Relaxed point defects in Cu3Ta4O12 (Im-3)

Each is one defect in a periodic cell, named by the atoms that it adds and removes. Nearby atoms may have rearranged, and its site needn't be the most stable one. Unless it was free, the lattice is the bulk crystal's, which may come from another functional.

One O vacancy (Cu12O47Ta16, net moment 2 μB), relaxed in r2SCAN:
75
Lattice="-7.5584 -7.5584 0 -7.5584 0 7.5584 15.1167 15.1167 -15.1167" pbc="T T T"
O 9.896 11.297 -13.63
Ta 13.235 13.251 -13.257
O 6.153 7.601 -12.865
O 11.328 13.616 -12.787
Cu 7.558 7.595 -11.355
O 9.031 9.899 -11.376
O 9.037 12.771 -11.358
Cu 3.732 7.494 -11.272
O 3.778 6.061 -9.9
O 6.126 7.574 -9.873
Ta 9.44 13.224 -9.479
Ta 1.886 1.891 -9.434
Ta 5.673 9.449 -9.434
O 2.343 3.78 -9.053
O 7.558 9.86 -8.998
O 7.558 12.836 -9.013
Cu 3.779 3.805 -7.572
O 2.299 6.127 -7.572
O 5.278 6.127 -7.568
Cu 3.783 7.544 -7.609
Cu 7.558 11.389 -7.612
O 2.285 8.992 -7.512
O 5.263 8.991 -7.54
O 0 2.345 -6.194
O 0 5.268 -6.152
O 2.355 3.772 -6.059
O 5.203 11.33 -6.059
Ta -1.811 1.923 -5.676
Ta 1.811 1.923 -5.676
Ta 1.881 5.693 -5.698
Ta 5.667 5.695 -5.687
Ta 2.148 9.419 -5.598
O -1.389 -0.004 -5.295
O 1.405 7.601 -5.307
O 3.789 6.058 -5.229
O 3.866 8.987 -5.092
Cu 0 0.003 -3.766
O -1.434 2.344 -3.763
O 1.434 2.344 -3.763
O -1.483 5.229 -3.802
O 1.483 5.229 -3.802
Cu -3.732 -0.064 -3.714
Cu 0 3.812 -3.742
O -3.778 -1.497 -2.342
O -1.422 0.018 -2.289
O -3.763 1.502 -2.304
O 1.433 7.574 -2.315
Ta -5.674 -5.658 -1.866
Ta -1.884 1.9 -1.866
Ta -1.873 5.668 -1.912
Ta 1.873 5.668 -1.912
O -5.21 -3.77 -1.492
O -2.348 3.788 -1.492
O 0 5.288 -1.463
O 0 2.322 -1.251
Cu -3.783 -0.015 -0.051
Cu -3.779 -3.753 -0.013
O -5.278 -1.432 -0.009
O -2.299 -1.432 -0.013
O -5.263 1.432 0.018
O -2.285 1.434 0.047
Cu -7.558 -3.856 0.091
O -7.558 -2.424 1.408
O -2.338 3.739 1.486
Ta -5.667 -1.864 1.871
Ta -2.148 1.861 1.961
O -6.17 -0.004 2.263
O -3.866 1.429 2.466
Cu -7.558 -3.815 3.646
O -9.031 -5.218 3.741
O -9.037 -2.346 3.759
O -11.354 -6.057 5.254
O -6.136 0.018 5.27
Ta -9.44 -1.893 5.638
O -9.902 -3.779 6.064
